Relaxed structures: P-4m2 InGaSb2(100) [zincblende (110)] on Ia-3 La2O3(110)

6 cells of InGaSb2(100) on 2 of La2O3(110), with [021] along [001]; the film is strained by +4.1% and +2.4% in the plane and −1.8% along its normal. The learned potential PET-MAD placed the film on the substrate, for up to three pairs of terminations. DFT then relaxed up to 6 Å on each side of the interface, with the rest of the substrate held and the rest of the film rigid, and the same atoms of each slab alone.

The strained slab of P-4m2 InGaSb2(100) [zincblende (110)] alone (30 Ga, 30 In and 60 Sb atoms), relaxed in r2SCAN+rVV10:
120
Lattice="6.5441 9.2548 0 -13.0883 9.2548 0 0 0 33.6" pbc="T T F"
Sb -3.572 4.159 6.78
Sb -10.116 8.786 6.78
Sb -3.572 8.786 6.78
Sb 2.972 8.786 6.78
Sb -10.116 13.413 6.78
Sb -3.571 13.413 6.78
In -5.01 6.472 7.494
In 1.534 6.472 7.494
In -11.554 11.099 7.493
In -5.01 11.099 7.494
In 1.534 11.099 7.493
In -5.01 15.726 7.494
Sb -0.759 1.845 9.089
Ga -2.237 4.158 9.084
Sb -7.303 6.473 9.089
Sb -0.759 6.472 9.089
Ga -8.781 8.785 9.084
Ga -2.237 8.785 9.084
Ga 4.307 8.785 9.084
Sb -7.303 11.1 9.089
Sb -0.759 11.1 9.089
Ga -8.781 13.412 9.084
Ga -2.237 13.413 9.084
Sb -7.303 15.727 9.089
In 1.081 1.843 11.285
Sb -3.757 4.157 11.304
Sb 2.787 4.157 11.304
In -5.463 6.47 11.286
In 1.081 6.47 11.285
Sb -10.301 8.785 11.304
Sb -3.757 8.785 11.304
Sb 2.787 8.785 11.304
In -5.463 11.097 11.286
In 1.081 11.097 11.285
Sb -3.757 13.412 11.304
In -5.463 15.725 11.286
Sb -0.712 1.836 13.48
Ga -2.194 4.15 13.479
Sb -7.256 6.464 13.48
Sb -0.712 6.464 13.48
Ga -8.738 8.777 13.479
Ga -2.194 8.777 13.479
Ga 4.35 8.777 13.479
Sb -7.256 11.091 13.48
Sb -0.712 11.091 13.48
Ga -8.738 13.405 13.479
Ga -2.194 13.405 13.479
Sb -7.256 15.719 13.48
In 1.089 1.838 15.664
Sb -3.764 4.149 15.662
Sb 2.78 4.149 15.662
In -5.455 6.465 15.664
In 1.089 6.465 15.664
Sb -10.308 8.776 15.662
Sb -3.764 8.776 15.662
Sb 2.78 8.776 15.662
In -5.455 11.092 15.664
In 1.089 11.092 15.664
Sb -3.764 13.404 15.662
In -5.455 15.72 15.664
Sb -0.712 1.836 17.847
Ga -2.194 4.15 17.846
Sb -7.256 6.464 17.847
Sb -0.712 6.464 17.847
Ga -8.738 8.777 17.846
Ga -2.194 8.777 17.846
Ga 4.35 8.777 17.846
Sb -7.256 11.091 17.847
Sb -0.712 11.091 17.847
Ga -8.738 13.405 17.846
Ga -2.194 13.405 17.846
Sb -7.256 15.719 17.847
In 1.089 1.838 20.032
Sb -3.764 4.149 20.029
Sb 2.78 4.149 20.029
In -5.455 6.465 20.032
In 1.089 6.465 20.032
Sb -10.308 8.776 20.029
Sb -3.764 8.776 20.029
Sb 2.78 8.776 20.029
In -5.455 11.092 20.032
In 1.089 11.092 20.032
Sb -3.764 13.404 20.029
In -5.455 15.72 20.032
Sb -0.712 1.836 22.214
Ga -2.194 4.15 22.213
Sb -7.256 6.464 22.214
Sb -0.712 6.464 22.214
Ga -8.738 8.777 22.213
Ga -2.194 8.777 22.213
Ga 4.35 8.777 22.213
Sb -7.256 11.091 22.214
Sb -0.712 11.091 22.214
Ga -8.738 13.405 22.213
Ga -2.194 13.405 22.213
Sb -7.256 15.719 22.214
Sb -3.83 4.15 24.349
Sb 2.714 4.15 24.349
Sb -10.374 8.778 24.349
Sb -3.83 8.778 24.349
Sb 2.714 8.778 24.349
Sb -3.83 13.405 24.349
In 1.028 1.835 24.487
In -5.516 6.463 24.487
In 1.028 6.463 24.487
In -5.516 11.09 24.487
In 1.028 11.09 24.487
In -5.516 15.717 24.487
Ga -1.768 4.153 26.004
Ga -8.312 8.78 26.004
Ga -1.768 8.78 26.004
Ga 4.776 8.78 26.004
Ga -8.312 13.408 26.004
Ga -1.768 13.408 26.004
Sb -0.606 1.84 26.828
Sb -7.15 6.468 26.828
Sb -0.606 6.468 26.828
Sb -7.15 11.095 26.828
Sb -0.606 11.095 26.828
Sb -7.15 15.723 26.828

The interface (30 Ga, 30 In, 80 La, 120 O and 60 Sb atoms), relaxed in r2SCAN+rVV10:
320
Lattice="6.5441 9.2548 0 -13.0883 9.2548 0 0 0 56" pbc="T T F"
O 0.89 4.561 7.606
O -2.382 13.815 7.606
La -8.377 9.527 7.662
La 1.439 9.527 7.662
O -8.988 11.761 7.674
O 0.828 11.761 7.674
O -2.701 6.402 7.806
O -5.974 15.656 7.806
La 1.665 2.4 7.894
La -4.869 6.988 7.867
O -7.165 7.501 7.886
O 2.652 7.501 7.886
La -1.607 11.655 7.894
La -8.141 16.243 7.867
O -0.659 2.122 8.144
La -1.365 4.477 8.053
O -3.931 11.377 8.144
La -4.638 13.732 8.053
O -10.521 9.3 8.218
O -0.705 9.3 8.218
La -8 5.77 9.383
La 1.816 5.771 9.383
O -4.188 8.332 9.549
O 5.628 8.331 9.549
O -5.491 5.663 9.59
O -7.461 10.192 9.636
O 2.355 10.192 9.636
O -8.764 14.918 9.59
La -1.796 7.83 9.673
La -5.069 17.084 9.673
La -8.335 12.527 9.77
La 1.481 12.527 9.77
O 2.262 3.368 9.914
O -2.686 3.611 9.865
O -0.551 5.779 9.866
O -1.01 12.623 9.914
O -5.958 12.866 9.865
O -3.823 15.034 9.866
La -1.785 1.32 9.98
La -5.057 10.575 9.98
O -7.58 6.903 11.529
O 2.236 6.903 11.529
O -10.604 9.168 11.464
O -0.788 9.168 11.464
La -5.093 7.082 11.562
La 4.723 7.082 11.562
O -0.532 2.456 11.687
O -3.804 11.711 11.687
La -1.616 4.638 11.767
O -2.722 6.813 11.817
La -8.191 9.261 11.767
La 1.626 9.261 11.767
La -4.888 13.893 11.767
O -5.994 16.067 11.817
La -11.262 11.44 11.977
La -1.446 11.44 11.977
O -8.776 11.613 11.977
O 1.04 11.613 11.977
O -5.745 9.308 12.06
O 4.071 9.308 12.06
La -11.266 7.966 13.518
La -1.45 7.966 13.518
O -2.721 3.458 13.589
O -5.503 5.945 13.604
O -5.993 12.713 13.589
O -8.775 15.2 13.604
La -1.45 1.42 13.747
O -0.551 5.642 13.679
La -7.994 6.048 13.747
La 1.822 6.048 13.747
La -4.722 10.675 13.747
O -3.823 14.896 13.679
O 2.231 3.675 13.815
O -1.041 12.929 13.815
O -8.921 8.362 13.89
O 0.895 8.362 13.89
O -12.193 10.156 13.904
O -2.377 10.156 13.904
La -5.095 3.602 13.975
La -8.367 12.857 13.975
La -1.823 4.759 15.522
O -2.488 7.166 15.54
O -5.649 9.246 15.45
O 4.167 9.246 15.45
La -5.095 14.014 15.522
O -5.76 16.421 15.54
O -9.032 11.274 15.661
O 0.784 11.274 15.661
La 1.636 2.314 15.751
O -0.784 2.609 15.84
La -4.908 6.941 15.751
La 4.908 6.941 15.751
La -1.636 11.569 15.751
O -4.056 11.863 15.84
O -7.328 6.716 15.961
O 2.488 6.716 15.961
La -7.994 9.123 15.979
La 1.822 9.123 15.979
O -4.167 4.636 16.051
O -7.439 13.891 16.051
La -1.45 1.025 17.526
La -4.722 10.28 17.526
O 2.377 3.726 17.597
O -0.895 5.52 17.611
O -0.895 12.981 17.597
O -4.167 14.775 17.611
O -12.047 10.208 17.686
O -2.231 10.208 17.686
La -1.822 7.834 17.754
O -9.265 8.241 17.822
O 0.551 8.241 17.822
La -8.367 12.462 17.754
La 1.45 12.462 17.754
La -5.095 17.089 17.754
O -4.313 7.937 17.897
O 5.503 7.937 17.897
O -7.095 10.424 17.912
O 2.721 10.424 17.912
La -8.367 5.916 17.983
La 1.45 5.916 17.983
O -1.041 2.271 19.547
La 1.45 2.446 19.53
O -4.056 4.558 19.458
O -4.313 11.525 19.547
La -1.822 11.7 19.53
O -7.328 13.812 19.458
O -7.095 7.071 19.668
O 2.721 7.071 19.668
La -1.636 4.627 19.758
La -8.18 9.255 19.758
La 1.636 9.255 19.758
O -9.265 11.438 19.848
O 0.551 11.438 19.848
La -4.908 13.882 19.758
La -4.722 6.809 19.986
O -2.231 6.984 19.969
La -7.994 16.064 19.986
O -5.503 16.239 19.969
O 0.784 4.697 20.058
O -2.488 13.952 20.058
La -4.725 3.369 21.546
La -7.972 12.604 21.54
O -9.281 8.056 21.589
O 0.55 8.065 21.574
O 2.737 10.286 21.646
O -12.078 10.587 21.64
La 1.84 6.02 21.746
O -7.069 10.258 21.68
O -2.199 10.572 21.656
La -1.461 1.463 21.803
La -7.975 6.029 21.75
O -4.281 8.325 21.788
O 5.505 8.344 21.806
La -4.715 10.692 21.765
O -5.663 5.559 21.85
La -1.818 8.216 21.946
O -5.594 13.024 21.911
O -8.907 14.786 21.899
O -2.364 3.779 21.975
La -11.668 8.254 21.951
O 0.861 4.616 23.489
La 1.513 9.335 23.481
La -8.377 9.361 23.518
O -9.086 11.748 23.471
O 0.761 11.708 23.524
O -2.169 13.79 23.589
O -2.501 6.669 23.701
O -5.738 15.954 23.702
La 1.62 2.316 23.833
La -4.921 7.004 23.776
La 4.889 6.97 23.827
O 2.48 7.205 23.811
La -1.61 11.479 23.817
O -7.34 7.206 23.876
O -4.014 11.378 23.987
La -4.658 13.799 24.027
O -0.839 2.15 24.134
O -0.842 9.214 24.088
O -10.734 9.25 24.123
La -1.44 4.542 24.156
O -5.503 5.168 25.058
O 2.761 10.316 25.225
O -4.064 8.563 25.424
O -7.284 10.177 25.38
O -8.849 14.707 25.405
La -7.867 5.604 25.468
La 1.857 5.598 25.476
O 5.782 8.457 25.537
O -6.055 12.794 25.48
La -1.859 7.88 25.613
La -8.387 12.497 25.62
La -5.057 17.067 25.634
O -0.478 6.042 25.671
La 1.527 12.325 25.658
O -3.562 15.371 25.669
O 2.285 3.366 25.785
La -5.195 10.609 25.829
La 4.807 10.46 26.015
O -0.84 12.168 26.192
O -2.657 3.557 26.384
In -2.883 4.427 28.273
In -0.954 12.313 28.319
Sb -5.68 5.315 28.417
Sb 2.975 8.222 28.389
Sb -3.728 12.915 28.397
Sb -12.2 9.8 28.525
Sb -1.286 6.731 28.687
Sb -7.785 11.211 28.72
In -7.445 16.883 29
In 1.352 6.099 29.234
In -9.547 9.114 29.21
In -5.108 10.71 29.446
Sb -2.382 2.553 30.494
Sb -0.189 10.323 30.455
Ga 2.468 9.63 30.645
Ga -4.036 14.114 30.746
Sb -6.689 14.81 30.732
Ga 0.246 1.858 30.773
Sb 2.066 3.937 30.783
Ga -6.114 6.3 30.789
Sb -8.812 6.949 30.758
Ga -1.72 8.076 30.88
Sb -4.415 8.479 30.857
Ga -8.351 12.655 30.853
In -2.883 4.145 32.827
In -0.712 11.838 32.814
In 1.465 5.762 32.934
Sb 3.025 8.172 32.879
In -9.481 8.788 32.89
Sb -12.23 9.647 32.936
In -5.096 10.363 32.933
In -7.33 16.55 32.915
Sb -5.637 4.945 33.007
Sb -1.278 6.541 32.999
Sb -7.847 11.159 32.993
Sb -3.463 12.714 32.951
Ga 0.352 1.878 35.104
Sb -2.323 2.504 35.105
Sb 2.04 4.046 35.105
Ga -6.192 6.505 35.104
Sb -8.867 7.131 35.105
Ga -1.829 8.048 35.104
Sb -4.504 8.674 35.105
Ga 2.534 9.59 35.104
Sb -0.142 10.216 35.105
Ga -8.373 12.675 35.104
Ga -4.01 14.218 35.104
Sb -6.686 14.844 35.105
In -2.922 4.203 37.29
Sb -5.669 5.025 37.288
In 1.441 5.745 37.29
Sb -1.307 6.567 37.288
Sb 3.056 8.11 37.288
In -9.466 8.83 37.29
Sb -12.213 9.652 37.288
In -5.104 10.373 37.29
Sb -7.851 11.195 37.288
In -0.741 11.915 37.29
Sb -3.488 12.737 37.288
In -7.285 16.543 37.29
Ga 0.352 1.878 39.471
Sb -2.323 2.504 39.473
Sb 2.04 4.046 39.473
Ga -6.192 6.505 39.471
Sb -8.867 7.131 39.473
Ga -1.829 8.048 39.471
Sb -4.504 8.674 39.473
Ga 2.534 9.59 39.471
Sb -0.142 10.216 39.473
Ga -8.373 12.675 39.471
Ga -4.01 14.218 39.471
Sb -6.686 14.844 39.473
In -2.922 4.203 41.657
Sb -5.669 5.025 41.655
In 1.441 5.745 41.657
Sb -1.307 6.567 41.655
Sb 3.056 8.11 41.655
In -9.466 8.83 41.657
Sb -12.213 9.652 41.655
In -5.104 10.373 41.657
Sb -7.851 11.195 41.655
In -0.741 11.915 41.657
Sb -3.488 12.737 41.655
In -7.285 16.543 41.657
Ga 0.352 1.878 43.839
Sb -2.323 2.504 43.84
Sb 2.04 4.046 43.84
Ga -6.192 6.505 43.839
Sb -8.867 7.131 43.84
Ga -1.829 8.048 43.839
Sb -4.504 8.674 43.84
Ga 2.534 9.59 43.839
Sb -0.142 10.216 43.84
Ga -8.373 12.675 43.839
Ga -4.01 14.218 43.839
Sb -6.686 14.844 43.84
Sb -5.646 4.963 45.974
Sb -1.283 6.505 45.974
Sb 3.08 8.048 45.974
Sb -12.19 9.59 45.974
Sb -7.827 11.133 45.974
Sb -3.465 12.675 45.974
In -2.904 4.145 46.113
In 1.459 5.687 46.113
In -9.448 8.772 46.113
In -5.085 10.314 46.113
In -0.723 11.857 46.113
In -7.267 16.484 46.113
Ga 0.213 2.281 47.629
Ga -6.331 6.908 47.629
Ga -1.968 8.451 47.629
Ga 2.395 9.993 47.629
Ga -8.512 13.078 47.629
Ga -4.149 14.621 47.629
Sb -2.354 2.606 48.453
Sb 2.008 4.148 48.453
Sb -8.899 7.233 48.453
Sb -4.536 8.775 48.453
Sb -0.173 10.318 48.453
Sb -6.717 14.945 48.453

The interface (30 Ga, 30 In, 80 La, 120 O and 60 Sb atoms), relaxed in r2SCAN+rVV10:
320
Lattice="6.5441 9.2548 0 -13.0883 9.2548 0 0 0 56" pbc="T T F"
La 1.867 5.608 7.536
La -1.405 14.863 7.536
O -3.95 8.563 7.632
O 5.866 8.563 7.632
O -7.515 10.188 7.586
O 2.301 10.188 7.586
O -5.606 5.542 7.718
La -1.835 7.83 7.743
O -8.879 14.797 7.718
La -5.107 17.085 7.743
O -0.43 5.976 7.826
La -8.379 12.456 7.775
La 1.437 12.456 7.775
O -3.702 15.231 7.826
O 2.182 3.456 7.939
La -5.23 10.528 7.938
La 4.586 10.528 7.938
O -1.09 12.711 7.939
O -2.876 3.511 8.033
O -6.148 12.766 8.033
La -5.065 7.072 9.334
La 4.751 7.072 9.334
O -10.645 9.176 9.251
O -0.828 9.176 9.251
O -7.581 6.875 9.416
O 2.235 6.875 9.416
O -0.577 2.401 9.561
La -1.573 4.601 9.556
La -8.212 9.248 9.607
La 1.604 9.248 9.607
O -3.849 11.656 9.561
La -4.845 13.856 9.556
O -2.661 6.83 9.657
O -5.933 16.084 9.657
O -5.814 9.372 9.903
O 4.002 9.372 9.903
La -11.321 11.447 9.869
La -1.505 11.446 9.869
O -8.82 11.604 9.888
O 0.996 11.604 9.888
La -1.453 7.955 11.447
La -4.725 17.21 11.447
O -2.71 3.474 11.48
O -5.479 5.976 11.469
O -5.982 12.729 11.48
O -8.751 15.23 11.469
La -1.475 1.429 11.645
O -0.543 5.659 11.59
La -7.994 6.041 11.646
La 1.822 6.041 11.646
La -4.747 10.683 11.645
O -3.815 14.914 11.59
O 2.224 3.686 11.718
O -1.048 12.94 11.718
O -8.95 8.359 11.781
O 0.866 8.359 11.781
O -12.203 10.138 11.796
O -2.386 10.138 11.796
La -5.077 3.617 11.854
La -8.349 12.872 11.854
O -5.649 9.246 13.326
O 4.167 9.246 13.326
La -1.823 4.759 13.398
O -2.488 7.166 13.416
La -5.095 14.014 13.398
O -5.76 16.421 13.416
O -9.032 11.274 13.537
O 0.784 11.274 13.537
La 1.636 2.314 13.626
La -4.908 6.941 13.626
La 4.908 6.941 13.626
La -1.636 11.569 13.626
O -0.784 2.609 13.716
O -4.056 11.863 13.716
O -7.328 6.716 13.837
O 2.488 6.716 13.837
O -4.167 4.636 13.927
La -7.994 9.123 13.855
La 1.822 9.123 13.855
O -7.439 13.891 13.927
La -1.45 1.025 15.402
La -4.722 10.28 15.402
O 2.377 3.726 15.473
O -0.895 5.52 15.487
O -0.895 12.981 15.473
O -4.167 14.775 15.487
La -1.822 7.834 15.63
O -12.047 10.208 15.562
O -2.231 10.208 15.562
La -8.367 12.462 15.63
La 1.45 12.462 15.63
La -5.095 17.089 15.63
O -9.265 8.241 15.698
O 0.551 8.241 15.698
O -4.313 7.937 15.773
O 5.503 7.937 15.773
O -7.095 10.424 15.788
O 2.721 10.424 15.788
La -8.367 5.916 15.858
La 1.45 5.916 15.858
O -4.056 4.558 17.334
O -7.328 13.812 17.334
O -1.041 2.271 17.423
La 1.45 2.446 17.405
O -4.313 11.525 17.423
La -1.822 11.7 17.405
O -7.095 7.071 17.544
O 2.721 7.071 17.544
La -1.636 4.627 17.634
La -8.18 9.255 17.634
La 1.636 9.255 17.634
La -4.908 13.882 17.634
O -9.265 11.438 17.723
O 0.551 11.438 17.723
O -2.231 6.984 17.845
O -5.503 16.239 17.845
O 0.784 4.697 17.934
La -4.722 6.809 17.862
O -2.488 13.952 17.934
La -7.994 16.064 17.862
La -4.722 3.339 19.409
La -7.994 12.594 19.409
O -9.265 8.085 19.48
O 0.551 8.085 19.48
O -12.047 10.572 19.495
O -2.231 10.572 19.495
La -1.45 1.42 19.638
La -7.994 6.048 19.638
La 1.822 6.048 19.638
O -7.095 10.269 19.57
O 2.721 10.269 19.57
La -4.722 10.675 19.638
O -4.314 8.302 19.706
O 5.503 8.302 19.706
O -2.377 3.735 19.78
O -5.649 5.528 19.795
O -5.649 12.99 19.78
O -8.921 14.783 19.795
La -11.639 8.23 19.866
La -1.822 8.23 19.866
O 0.88 4.61 21.327
La -8.392 9.385 21.41
La 1.446 9.386 21.447
O -9.05 11.781 21.417
O -2.375 13.849 21.358
O -2.486 6.627 21.547
O 0.823 11.842 21.468
La -4.915 6.954 21.632
La -1.65 11.545 21.64
O -5.749 15.875 21.571
La -8.165 16.211 21.625
O -7.334 7.231 21.718
O 2.491 7.275 21.72
La -11.46 11.53 21.661
La -1.43 4.471 21.848
O -4.042 11.333 21.847
O -0.813 2.079 21.861
O -10.733 9.223 21.909
O -0.898 9.276 21.878
La -4.712 13.732 21.868
La 1.847 5.673 23.416
O -5.502 5.575 23.546
La -7.96 5.672 23.451
O -4.207 8.337 23.511
O 5.662 8.345 23.531
O -7.47 10.17 23.499
O -8.784 14.856 23.51
O 2.27 10.243 23.64
La 1.487 12.51 23.584
La -1.846 7.801 23.664
La -8.355 12.494 23.654
La -5.099 17.048 23.727
O 2.267 3.328 23.767
O -2.708 3.643 23.8
O -0.546 5.763 23.81
O -5.943 12.883 23.801
La -5.093 10.521 23.938
O -0.894 12.518 23.88
O -3.814 14.967 23.875
La -1.773 1.318 24.028
O -0.66 9.327 25.008
O -10.623 9.421 25.037
O -7.566 7.057 25.226
O 2.28 6.974 25.305
La 4.718 7.11 25.338
O -3.667 11.747 25.334
O -0.391 2.667 25.422
La -5.127 7.139 25.404
La -1.592 4.71 25.535
O -2.842 6.59 25.457
La -8.179 9.296 25.533
La -4.839 13.847 25.571
O -6.106 15.727 25.618
La 1.684 9.143 25.685
La -1.477 11.262 25.693
O -5.835 9.279 25.835
O 3.976 9.272 25.76
La -11.177 11.456 25.75
O -8.858 11.63 25.753
O 0.724 11.222 26.866
Sb -6.462 11.04 28.307
Sb -4.208 4.857 28.38
Sb 0.154 6.33 28.431
Ga 0.605 11.979 28.513
Sb -10.794 9.367 28.562
Sb -2.2 12.732 28.573
Sb 4.445 7.858 28.658
Ga -3.927 10.753 29.173
Ga -1.683 4.504 29.264
Ga -8.193 9.16 29.289
Ga -6.054 16.751 29.303
Ga 2.665 5.983 29.375
In -4.744 6.378 30.732
In -0.436 7.969 30.746
Sb 1.085 10.392 30.728
In -6.984 12.471 30.738
Sb -3.192 8.786 30.84
Sb -1.029 2.562 30.933
Sb -7.497 7.215 30.935
In 3.783 9.529 30.857
In -11.372 10.97 30.855
In -2.619 14.146 30.932
Sb -9.724 13.291 30.992
Sb -5.376 14.846 30.988
Sb -4.236 4.722 33.007
Sb 0.117 6.287 33.003
Sb 4.466 7.817 33.035
Sb -6.397 10.891 33.038
Ga 0.645 11.763 33.016
Ga -1.563 4.104 33.088
Ga 2.785 5.637 33.095
Ga -8.074 8.727 33.095
Sb -10.777 9.308 33.067
Ga -3.724 10.242 33.061
Sb -2.022 12.407 33.073
Ga -5.956 16.42 33.094
Sb -1.031 2.591 35.242
In -4.828 6.397 35.244
Sb -7.575 7.218 35.242
In -0.465 7.939 35.244
Sb -3.213 8.761 35.242
In 3.897 9.482 35.244
Sb 1.15 10.303 35.242
In -11.372 11.024 35.244
In -7.01 12.567 35.244
Sb -9.757 13.388 35.242
In -2.647 14.109 35.244
Sb -5.394 14.931 35.242
Ga -1.554 4.072 37.425
Sb -4.229 4.698 37.427
Ga 2.809 5.614 37.425
Sb 0.134 6.24 37.427
Sb 4.497 7.783 37.427
Ga -8.098 8.699 37.425
Sb -10.773 9.325 37.427
Ga -3.735 10.242 37.425
Sb -6.41 10.868 37.427
Ga 0.628 11.784 37.425
Sb -2.047 12.41 37.427
Ga -5.916 16.412 37.425
Sb -1.031 2.591 39.609
In -4.828 6.397 39.611
Sb -7.575 7.218 39.609
In -0.465 7.939 39.611
Sb -3.213 8.761 39.609
In 3.897 9.482 39.611
Sb 1.15 10.303 39.609
In -11.372 11.024 39.611
In -7.01 12.567 39.611
Sb -9.757 13.388 39.609
In -2.647 14.109 39.611
Sb -5.394 14.931 39.609
Ga -1.554 4.072 41.793
Sb -4.229 4.698 41.794
Ga 2.809 5.614 41.793
Sb 0.134 6.24 41.794
Sb 4.497 7.783 41.794
Ga -8.098 8.699 41.793
Sb -10.773 9.325 41.794
Ga -3.735 10.242 41.793
Sb -6.41 10.868 41.794
Ga 0.628 11.784 41.793
Sb -2.047 12.41 41.794
Ga -5.916 16.412 41.793
Sb -1.031 2.591 43.976
In -4.828 6.397 43.978
Sb -7.575 7.218 43.976
In -0.465 7.939 43.978
Sb -3.213 8.761 43.976
In 3.897 9.482 43.978
Sb 1.15 10.303 43.976
In -11.372 11.024 43.978
In -7.01 12.567 43.978
Sb -9.757 13.388 43.976
In -2.647 14.109 43.978
Sb -5.394 14.931 43.976
Ga -1.539 4.038 46.199
Sb -4.208 4.645 46.158
Ga 2.823 5.58 46.199
Sb 0.155 6.187 46.158
Sb 4.517 7.73 46.158
Ga -8.084 8.665 46.199
Sb -10.752 9.272 46.158
Ga -3.721 10.208 46.199
Sb -6.389 10.815 46.158
Ga 0.642 11.75 46.199
Sb -2.027 12.357 46.158
Ga -5.902 16.378 46.199
In -4.972 6.819 47.755
In -0.609 8.361 47.755
In 3.753 9.903 47.755
In -11.516 11.446 47.755
In -7.153 12.988 47.755
In -2.791 14.531 47.755
Sb -1.079 2.753 48.496
Sb -7.623 7.38 48.496
Sb -3.26 8.923 48.496
Sb 1.102 10.465 48.496
Sb -9.805 13.55 48.496
Sb -5.442 15.093 48.496

The strained slab of P-4m2 InGaSb2(100) [zincblende (110)] alone (30 Ga, 30 In and 60 Sb atoms), relaxed in r2SCAN+rVV10:
120
Lattice="6.5441 9.2548 0 -13.0883 9.2548 0 0 0 33.6" pbc="T T F"
Sb -4.278 4.805 6.761
Sb 0.085 6.348 6.761
Sb 4.447 7.891 6.761
Sb -10.823 9.433 6.761
Sb -6.46 10.975 6.761
Sb -2.097 12.517 6.761
Ga -1.713 4.489 7.597
Ga 2.65 6.03 7.596
Ga -8.258 9.115 7.597
Ga -3.895 10.657 7.597
Ga 0.468 12.2 7.597
Ga -6.076 16.828 7.597
In -4.821 6.348 9.105
In -0.458 7.89 9.104
In 3.905 9.433 9.105
In -11.365 10.976 9.105
In -7.002 12.518 9.104
In -2.64 14.06 9.105
Sb -1.02 2.541 9.263
Sb -7.565 7.167 9.264
Sb -3.202 8.71 9.264
Sb 1.161 10.252 9.263
Sb -9.746 13.337 9.263
Sb -5.383 14.88 9.264
Ga -1.562 4.067 11.424
Sb -4.239 4.703 11.367
Ga 2.801 5.609 11.423
Sb 0.124 6.246 11.367
Sb 4.487 7.788 11.367
Ga -8.106 8.694 11.424
Sb -10.783 9.331 11.367
Ga -3.743 10.237 11.424
Sb -6.42 10.873 11.367
Ga 0.619 11.779 11.424
Sb -2.057 12.415 11.367
Ga -5.925 16.407 11.424
Sb -1.034 2.573 13.582
In -4.831 6.378 13.584
Sb -7.578 7.2 13.582
In -0.468 7.921 13.584
Sb -3.215 8.743 13.582
In 3.895 9.463 13.584
Sb 1.147 10.285 13.582
In -11.375 11.006 13.584
In -7.012 12.548 13.584
Sb -9.759 13.37 13.582
In -2.649 14.091 13.584
Sb -5.397 14.913 13.582
Ga -1.556 4.054 15.766
Sb -4.231 4.68 15.767
Ga 2.806 5.596 15.766
Sb 0.131 6.222 15.767
Sb 4.494 7.764 15.767
Ga -8.1 8.681 15.766
Sb -10.776 9.307 15.767
Ga -3.738 10.224 15.766
Sb -6.413 10.85 15.767
Ga 0.625 11.766 15.766
Sb -2.05 12.392 15.767
Ga -5.919 16.393 15.766
Sb -1.034 2.573 17.949
Sb -7.578 7.2 17.949
Sb -3.215 8.743 17.949
Sb 1.147 10.285 17.949
Sb -9.759 13.37 17.949
Sb -5.397 14.913 17.949
In -4.831 6.378 17.951
In -0.468 7.921 17.951
In 3.895 9.463 17.951
In -11.375 11.006 17.951
In -7.012 12.548 17.951
In -2.649 14.091 17.951
Ga -1.556 4.054 20.133
Sb -4.231 4.68 20.134
Ga 2.806 5.596 20.133
Sb 0.131 6.222 20.134
Sb 4.494 7.764 20.134
Ga -8.1 8.681 20.133
Sb -10.776 9.307 20.134
Ga -3.738 10.224 20.133
Sb -6.413 10.85 20.134
Ga 0.625 11.766 20.133
Sb -2.05 12.392 20.134
Ga -5.919 16.393 20.133
Sb -1.034 2.573 22.316
In -4.831 6.378 22.319
Sb -7.578 7.2 22.316
In -0.468 7.921 22.319
Sb -3.215 8.743 22.316
In 3.895 9.463 22.319
Sb 1.147 10.285 22.316
In -11.375 11.006 22.319
In -7.012 12.548 22.319
Sb -9.759 13.37 22.316
In -2.649 14.091 22.319
Sb -5.397 14.913 22.316
Ga -1.542 4.019 24.54
Sb -4.211 4.627 24.499
Ga 2.821 5.562 24.54
Sb 0.152 6.169 24.499
Sb 4.515 7.712 24.499
Ga -8.086 8.647 24.54
Sb -10.755 9.254 24.499
Ga -3.724 10.189 24.54
Sb -6.392 10.797 24.499
Ga 0.639 11.732 24.54
Sb -2.029 12.339 24.499
Ga -5.905 16.359 24.54
In -4.975 6.8 26.095
In -0.612 8.343 26.095
In 3.751 9.885 26.095
In -11.519 11.428 26.095
In -7.156 12.97 26.095
In -2.793 14.513 26.095
Sb -1.082 2.735 26.836
Sb -7.626 7.362 26.836
Sb -3.263 8.905 26.836
Sb 1.1 10.447 26.836
Sb -9.807 13.532 26.836
Sb -5.444 15.075 26.836
